Relaxed crystal structures

BiF3 (P-3c1), relaxed in r2SCAN0:
{"group": "P-3c1", "cell": {"a": 7.002, "c": 7.13}, "sites": [["Bi", "6f", 0.3459, 0, 0.25], ["F", "2a", 0, 0, 0.25], ["F", "4d", "1/3", "2/3", 0.1818], ["F", "12g", 0.0648, 0.3756, 0.9204]]}

Bi11CrF36 (C2), relaxed in r2SCAN0:
{"group": "C2", "cell": {"a": 12.545, "b": 6.99, "c": 14.16, "beta": 92.04}, "sites": [["Bi", "2a", 0, 0, 0], ["Bi", "4c", 0.0054, 0.6943, 0.7324], ["Bi", "4c", 0.1618, 0.2133, 0.7488], ["Bi", "4c", 0.164, 0.2305, 0.2436], ["Bi", "4c", 0.1674, 0.5398, 0.0019], ["Bi", "4c", 0.1899, 0.5275, 0.4968], ["Cr", "2b", 0, 0.9654, 0.5], ["F", "2a", 0, 0.3787, 0], ["F", "2b", 0, 0.2237, 0.5], ["F", "4c", 0.0034, 0.9809, 0.3617], ["F", "4c", 0.0143, 0.3564, 0.2946], ["F", "4c", 0.0186, 0.091, 0.1662], ["F", "4c", 0.0332, 0.7444, 0.916], ["F", "4c", 0.0348, 0.6654, 0.4211], ["F", "4c", 0.1212, 0.5002, 0.1581], ["F", "4c", 0.1305, 0.4722, 0.8349], ["F", "4c", 0.1402, 0.5626, 0.6612], ["F", "4c", 0.1465, 0.9083, 0.5273], ["F", "4c", 0.154, 0.8616, 0.7669], ["F", "4c", 0.1612, 0.8652, 0.0426], ["F", "4c", 0.1854, 0.8598, 0.2437], ["F", "4c", 0.1864, 0.1289, 0.9004], ["F", "4c", 0.1929, 0.1891, 0.4121], ["F", "4c", 0.1964, 0.5094, 0.3241], ["F", "4c", 0.2101, 0.2251, 0.0803], ["F", "4c", 0.2173, 0.2611, 0.5851]]}

Bi11AsF36 (C2), relaxed in r2SCAN0:
{"group": "C2", "cell": {"a": 12.2, "b": 7.136, "c": 14.234, "beta": 91.04}, "sites": [["Bi", "2a", 0, 0, 0], ["Bi", "4c", 0.0073, 0.3247, 0.744], ["Bi", "4c", 0.1491, 0.8162, 0.2454], ["Bi", "4c", 0.1713, 0.4633, 0.0031], ["Bi", "4c", 0.1818, 0.8023, 0.7463], ["Bi", "4c", 0.1852, 0.4412, 0.506], ["As", "2b", 0, 0.9474, 0.5], ["F", "2a", 0, 0.6367, 0], ["F", "2b", 0, 0.7033, 0.5], ["F", "4c", 0.0064, 0.6329, 0.2856], ["F", "4c", 0.0066, 0.9182, 0.8305], ["F", "4c", 0.0331, 0.3257, 0.5913], ["F", "4c", 0.0353, 0.9539, 0.3572], ["F", "4c", 0.0377, 0.2649, 0.0826], ["F", "4c", 0.1268, 0.4799, 0.8356], ["F", "4c", 0.1473, 0.8861, 0.5699], ["F", "4c", 0.1497, 0.5361, 0.1597], ["F", "4c", 0.1603, 0.1486, 0.7428], ["F", "4c", 0.1643, 0.1442, 0.9538], ["F", "4c", 0.1659, 0.1401, 0.2238], ["F", "4c", 0.1721, 0.8822, 0.0817], ["F", "4c", 0.1752, 0.1514, 0.4562], ["F", "4c", 0.1752, 0.4224, 0.3303], ["F", "4c", 0.1828, 0.5321, 0.6652], ["F", "4c", 0.2089, 0.7868, 0.9088], ["F", "4c", 0.2102, 0.7643, 0.408]]}

PbBi11F36 (C2), relaxed in r2SCAN0:
{"group": "C2", "cell": {"a": 12.141, "b": 7.041, "c": 14.341, "beta": 90.26}, "sites": [["Pb", "2a", 0, 0, 0], ["Bi", "2b", 0, 0.0295, 0.5], ["Bi", "4c", 0.0046, 0.339, 0.7627], ["Bi", "4c", 0.1599, 0.841, 0.7452], ["Bi", "4c", 0.1648, 0.8116, 0.254], ["Bi", "4c", 0.1697, 0.496, 0.5037], ["Bi", "4c", 0.1825, 0.4914, 0.0005], ["F", "2a", 0, 0.6903, 0], ["F", "2b", 0, 0.6738, 0.5], ["F", "4c", 0.0016, 0.6764, 0.7918], ["F", "4c", 0.0118, 0.9402, 0.3365], ["F", "4c", 0.0267, 0.0345, 0.8381], ["F", "4c", 0.0354, 0.2993, 0.5825], ["F", "4c", 0.0366, 0.3458, 0.0878], ["F", "4c", 0.1275, 0.537, 0.3326], ["F", "4c", 0.1438, 0.5693, 0.6614], ["F", "4c", 0.157, 0.4484, 0.8363], ["F", "4c", 0.158, 0.9016, 0.082], ["F", "4c", 0.161, 0.1728, 0.9654], ["F", "4c", 0.1651, 0.1758, 0.4547], ["F", "4c", 0.1656, 0.1747, 0.719], ["F", "4c", 0.1694, 0.1878, 0.2459], ["F", "4c", 0.1762, 0.9126, 0.5864], ["F", "4c", 0.1919, 0.5553, 0.1637], ["F", "4c", 0.1974, 0.7964, 0.9143], ["F", "4c", 0.2082, 0.8218, 0.4144]]}

BiF3 (P321), no spin, relaxed in r2SCAN0:
{"group": "P321", "cell": {"a": 7.004, "c": 14.291}, "sites": [["Bi", "3e", 0.3459, 0, 0], ["Bi", "3f", 0.3471, 0, 0.5], ["Bi", "6g", 0.0138, 0.6825, 0.7512], ["F", "1a", 0, 0, 0], ["F", "1b", 0, 0, 0.5], ["F", "2c", 0, 0, 0.2065], ["F", "2d", "1/3", "2/3", 0.2459], ["F", "2d", "1/3", "2/3", 0.4544], ["F", "2d", "1/3", "2/3", 0.7185], ["F", "2d", "1/3", "2/3", 0.9663], ["F", "6g", 0.0238, 0.2745, 0.3355], ["F", "6g", 0.0637, 0.65, 0.585], ["F", "6g", 0.065, 0.3834, 0.836], ["F", "6g", 0.0689, 0.6915, 0.086]]}

Bi11CrF36 (C2), relaxed in PBEsol:
{"group": "C2", "cell": {"a": 12.487, "b": 6.995, "c": 14.204, "beta": 91.73}, "sites": [["Bi", "2a", 0, 0, 0], ["Bi", "4c", 0.0014, 0.6846, 0.7361], ["Bi", "4c", 0.1599, 0.2029, 0.7486], ["Bi", "4c", 0.1678, 0.2183, 0.246], ["Bi", "4c", 0.1685, 0.5323, 0.0013], ["Bi", "4c", 0.1876, 0.5252, 0.4985], ["Cr", "2b", 0, 0.9529, 0.5], ["F", "2a", 0, 0.362, 0], ["F", "2b", 0, 0.2102, 0.5], ["F", "4c", 0.0001, 0.9696, 0.362], ["F", "4c", 0.0103, 0.3458, 0.2949], ["F", "4c", 0.0176, 0.0814, 0.1675], ["F", "4c", 0.0324, 0.6473, 0.421], ["F", "4c", 0.0334, 0.7361, 0.9153], ["F", "4c", 0.1206, 0.5003, 0.1593], ["F", "4c", 0.1327, 0.4684, 0.8358], ["F", "4c", 0.1456, 0.5588, 0.6632], ["F", "4c", 0.1473, 0.8911, 0.523], ["F", "4c", 0.1556, 0.8587, 0.7681], ["F", "4c", 0.1638, 0.8612, 0.0443], ["F", "4c", 0.1802, 0.8582, 0.2476], ["F", "4c", 0.1811, 0.1224, 0.9049], ["F", "4c", 0.1886, 0.188, 0.4114], ["F", "4c", 0.1938, 0.5076, 0.3248], ["F", "4c", 0.2076, 0.2483, 0.5853], ["F", "4c", 0.2098, 0.2207, 0.0822]]}

Bi11NiF36 (C2), relaxed in PBEsol:
{"group": "C2", "cell": {"a": 12.362, "b": 7.025, "c": 14.218, "beta": 91.59}, "sites": [["Bi", "2a", 0, 0, 0], ["Bi", "4c", 0.0007, 0.6889, 0.2643], ["Bi", "4c", 0.1569, 0.1987, 0.7506], ["Bi", "4c", 0.1687, 0.5321, 0.0004], ["Bi", "4c", 0.1702, 0.2184, 0.2466], ["Bi", "4c", 0.1888, 0.5329, 0.498], ["Ni", "2b", 0, 0.975, 0.5], ["F", "2a", 0, 0.3607, 0], ["F", "2b", 0, 0.2268, 0.5], ["F", "4c", 0.0032, 0.9734, 0.6417], ["F", "4c", 0.0097, 0.3485, 0.2938], ["F", "4c", 0.0177, 0.0823, 0.1677], ["F", "4c", 0.0323, 0.7344, 0.9156], ["F", "4c", 0.0345, 0.6356, 0.4187], ["F", "4c", 0.1247, 0.5016, 0.1612], ["F", "4c", 0.1353, 0.4688, 0.8356], ["F", "4c", 0.1408, 0.8834, 0.5183], ["F", "4c", 0.1481, 0.5724, 0.662], ["F", "4c", 0.1553, 0.8596, 0.7735], ["F", "4c", 0.1651, 0.8601, 0.0447], ["F", "4c", 0.1773, 0.1232, 0.9079], ["F", "4c", 0.1793, 0.8566, 0.25], ["F", "4c", 0.1843, 0.1929, 0.4137], ["F", "4c", 0.1998, 0.5048, 0.3267], ["F", "4c", 0.2023, 0.251, 0.5855], ["F", "4c", 0.209, 0.2188, 0.083]]}

Bi11MnF36 (C2), relaxed in r2SCAN0:
{"group": "C2", "cell": {"a": 12.276, "b": 7.038, "c": 14.213, "beta": 91.8}, "sites": [["Bi", "2a", 0, 0, 0], ["Bi", "4c", 0.0089, 0.671, 0.7478], ["Bi", "4c", 0.1628, 0.1996, 0.7428], ["Bi", "4c", 0.1674, 0.2118, 0.2526], ["Bi", "4c", 0.1734, 0.5195, 0.007], ["Bi", "4c", 0.1765, 0.566, 0.4958], ["Mn", "2b", 0, 0.0367, 0.5], ["F", "2a", 0, 0.3696, 0], ["F", "2b", 0, 0.2983, 0.5], ["F", "4c", 0.009, 0.0272, 0.6283], ["F", "4c", 0.0117, 0.3579, 0.2929], ["F", "4c", 0.0179, 0.0851, 0.1715], ["F", "4c", 0.0279, 0.6608, 0.4115], ["F", "4c", 0.0312, 0.7484, 0.9153], ["F", "4c", 0.1213, 0.508, 0.1595], ["F", "4c", 0.1278, 0.4739, 0.8342], ["F", "4c", 0.1409, 0.8831, 0.5172], ["F", "4c", 0.1515, 0.5653, 0.6673], ["F", "4c", 0.1574, 0.8641, 0.7692], ["F", "4c", 0.1656, 0.8737, 0.0439], ["F", "4c", 0.181, 0.86, 0.2501], ["F", "4c", 0.1819, 0.1827, 0.4102], ["F", "4c", 0.1838, 0.1273, 0.9019], ["F", "4c", 0.1974, 0.5062, 0.327], ["F", "4c", 0.2052, 0.2491, 0.5829], ["F", "4c", 0.2067, 0.2329, 0.079]]}

Bi11SnF36 (C2), relaxed in r2SCAN0:
{"group": "C2", "cell": {"a": 12.116, "b": 7.088, "c": 14.286, "beta": 90.33}, "sites": [["Bi", "2a", 0, 0, 0], ["Bi", "4c", 0.0031, 0.3309, 0.7484], ["Bi", "4c", 0.1492, 0.8264, 0.2461], ["Bi", "4c", 0.173, 0.4716, 0.0024], ["Bi", "4c", 0.1794, 0.8116, 0.7441], ["Bi", "4c", 0.1798, 0.4496, 0.508], ["Sn", "2b", 0, 0.9573, 0.5], ["F", "2a", 0, 0.6475, 0], ["F", "2b", 0, 0.6733, 0.5], ["F", "4c", 0.0012, 0.6427, 0.2884], ["F", "4c", 0.0082, 0.9202, 0.832], ["F", "4c", 0.0317, 0.9813, 0.3477], ["F", "4c", 0.0344, 0.2687, 0.0832], ["F", "4c", 0.0361, 0.3301, 0.5922], ["F", "4c", 0.1288, 0.4858, 0.835], ["F", "4c", 0.1432, 0.5382, 0.1615], ["F", "4c", 0.1516, 0.8703, 0.5814], ["F", "4c", 0.1599, 0.1444, 0.4684], ["F", "4c", 0.1632, 0.1502, 0.7422], ["F", "4c", 0.1641, 0.1457, 0.2197], ["F", "4c", 0.1662, 0.1468, 0.9538], ["F", "4c", 0.1681, 0.42, 0.3317], ["F", "4c", 0.1723, 0.8861, 0.0835], ["F", "4c", 0.1933, 0.5361, 0.663], ["F", "4c", 0.2012, 0.7728, 0.4134], ["F", "4c", 0.2084, 0.7914, 0.9127]]}

Bi11GaF36 (C2), relaxed in r2SCAN0:
{"group": "C2", "cell": {"a": 12.125, "b": 7.094, "c": 14.36, "beta": 91.18}, "sites": [["Bi", "2a", 0, 0, 0], ["Bi", "4c", 0.0171, 0.3303, 0.7357], ["Bi", "4c", 0.1541, 0.804, 0.2406], ["Bi", "4c", 0.1671, 0.4579, 0.0036], ["Bi", "4c", 0.1696, 0.5053, 0.4891], ["Bi", "4c", 0.1756, 0.8009, 0.7453], ["Ga", "2b", 0, 0.9787, 0.5], ["F", "2a", 0, 0.6355, 0], ["F", "2b", 0, 0.7162, 0.5], ["F", "4c", 0.0024, 0.6449, 0.2903], ["F", "4c", 0.0033, 0.9946, 0.63], ["F", "4c", 0.0045, 0.9123, 0.8303], ["F", "4c", 0.0092, 0.3762, 0.4163], ["F", "4c", 0.0399, 0.2586, 0.0824], ["F", "4c", 0.1194, 0.4864, 0.8409], ["F", "4c", 0.1352, 0.5433, 0.1566], ["F", "4c", 0.138, 0.0907, 0.5035], ["F", "4c", 0.1638, 0.1419, 0.9556], ["F", "4c", 0.1654, 0.1311, 0.7623], ["F", "4c", 0.1661, 0.4444, 0.6745], ["F", "4c", 0.17, 0.1354, 0.2418], ["F", "4c", 0.1768, 0.8823, 0.0859], ["F", "4c", 0.1832, 0.4587, 0.325], ["F", "4c", 0.1849, 0.7624, 0.4126], ["F", "4c", 0.1922, 0.7526, 0.5863], ["F", "4c", 0.2136, 0.7911, 0.9056]]}

Bi11GaF36 (C2), no spin, relaxed in r2SCAN0:
{"group": "C2", "cell": {"a": 12.191, "b": 7.027, "c": 14.336, "beta": 89.16}, "sites": [["Ga", "2a", 0, 0.0093, 0], ["Bi", "2b", 0, 0.0109, 0.5], ["Bi", "4c", 0.009, 0.3386, 0.7676], ["Bi", "4c", 0.168, 0.8043, 0.749], ["Bi", "4c", 0.1648, 0.7946, 0.2582], ["Bi", "4c", 0.1675, 0.4725, 0.4999], ["Bi", "4c", 0.1742, 0.5289, 0.01], ["F", "2a", 0, 0.747, 0], ["F", "2b", 0, 0.6493, 0.5], ["F", "4c", -0.0036, 0.6673, 0.7923], ["F", "4c", 0.0196, 0.9222, 0.3359], ["F", "4c", 0.0004, 0.0315, 0.8695], ["F", "4c", 0.0359, 0.2732, 0.5825], ["F", "4c", 0.0153, 0.3932, 0.0837], ["F", "4c", 0.1214, 0.5183, 0.3381], ["F", "4c", 0.1601, 0.4604, 0.8258], ["F", "4c", 0.1333, 0.5473, 0.6597], ["F", "4c", 0.1857, 0.4939, 0.1737], ["F", "4c", 0.1868, 0.7952, 0.085], ["F", "4c", 0.1791, 0.8948, 0.5903], ["F", "4c", 0.1388, 0.1174, 0.9936], ["F", "4c", 0.1654, 0.1529, 0.4545], ["F", "4c", 0.158, 0.149, 0.7348], ["F", "4c", 0.1741, 0.1529, 0.2553], ["F", "4c", 0.1942, 0.774, 0.9117], ["F", "4c", 0.2137, 0.7969, 0.4132]]}

Bi11SbF36 (C2), relaxed in r2SCAN0:
{"group": "C2", "cell": {"a": 12.261, "b": 7.084, "c": 14.557, "beta": 90.39}, "sites": [["Bi", "2a", 0, 0, 0], ["Bi", "4c", 0.014, 0.6288, 0.2467], ["Bi", "4c", 0.1481, 0.139, 0.2539], ["Bi", "4c", 0.1701, 0.1457, 0.7581], ["Bi", "4c", 0.1738, 0.4547, 0.5149], ["Bi", "4c", 0.1773, 0.5127, 0.9845], ["Sb", "2b", 0, 0.9281, 0.5], ["F", "2a", 0, 0.3086, 0], ["F", "2b", 0, 0.35, 0.5], ["F", "4c", 0.0009, 0.3235, 0.7972], ["F", "4c", 0.0043, 0.0636, 0.6737], ["F", "4c", 0.0279, 0.7185, 0.4148], ["F", "4c", 0.035, 0.9705, 0.1597], ["F", "4c", 0.0375, 0.6492, 0.9098], ["F", "4c", 0.1201, 0.4792, 0.6594], ["F", "4c", 0.1269, 0.4386, 0.3318], ["F", "4c", 0.1498, 0.0974, 0.9084], ["F", "4c", 0.1568, 0.8274, 0.5376], ["F", "4c", 0.1634, 0.82, 0.0293], ["F", "4c", 0.1651, 0.5527, 0.1679], ["F", "4c", 0.1653, 0.8222, 0.2831], ["F", "4c", 0.1671, 0.8338, 0.7536], ["F", "4c", 0.1863, 0.0979, 0.4067], ["F", "4c", 0.1928, 0.1843, 0.0784], ["F", "4c", 0.1939, 0.441, 0.8367], ["F", "4c", 0.2017, 0.1873, 0.5823]]}

Bi11SbF36 (C2), no spin, relaxed in r2SCAN0:
{"group": "C2", "cell": {"a": 12.188, "b": 7.097, "c": 14.335, "beta": 90.51}, "sites": [["Bi", "2a", 0, 0, 0], ["Bi", "4c", 0.0053, 0.3319, 0.7477], ["Bi", "4c", 0.1471, 0.8279, 0.2434], ["Bi", "4c", 0.1721, 0.4682, 0.0033], ["Bi", "4c", 0.182, 0.8135, 0.7448], ["Bi", "4c", 0.182, 0.4526, 0.509], ["Sb", "2b", 0, 0.9622, 0.5], ["F", "2a", 0, 0.6486, 0], ["F", "2b", 0, 0.6829, 0.5], ["F", "4c", 0.0027, 0.643, 0.2874], ["F", "4c", 0.0073, 0.9192, 0.8341], ["F", "4c", 0.0378, 0.3291, 0.5923], ["F", "4c", 0.0326, 0.983, 0.3428], ["F", "4c", 0.0351, 0.2706, 0.083], ["F", "4c", 0.1282, 0.4853, 0.8351], ["F", "4c", 0.1509, 0.8777, 0.5811], ["F", "4c", 0.1447, 0.5398, 0.1603], ["F", "4c", 0.1618, 0.1518, 0.7428], ["F", "4c", 0.1655, 0.1492, 0.9546], ["F", "4c", 0.1652, 0.1474, 0.2194], ["F", "4c", 0.1723, 0.8874, 0.0823], ["F", "4c", 0.1685, 0.1517, 0.4645], ["F", "4c", 0.1699, 0.4236, 0.3306], ["F", "4c", 0.1902, 0.5386, 0.6635], ["F", "4c", 0.2091, 0.7949, 0.9114], ["F", "4c", 0.1996, 0.7803, 0.4134]]}
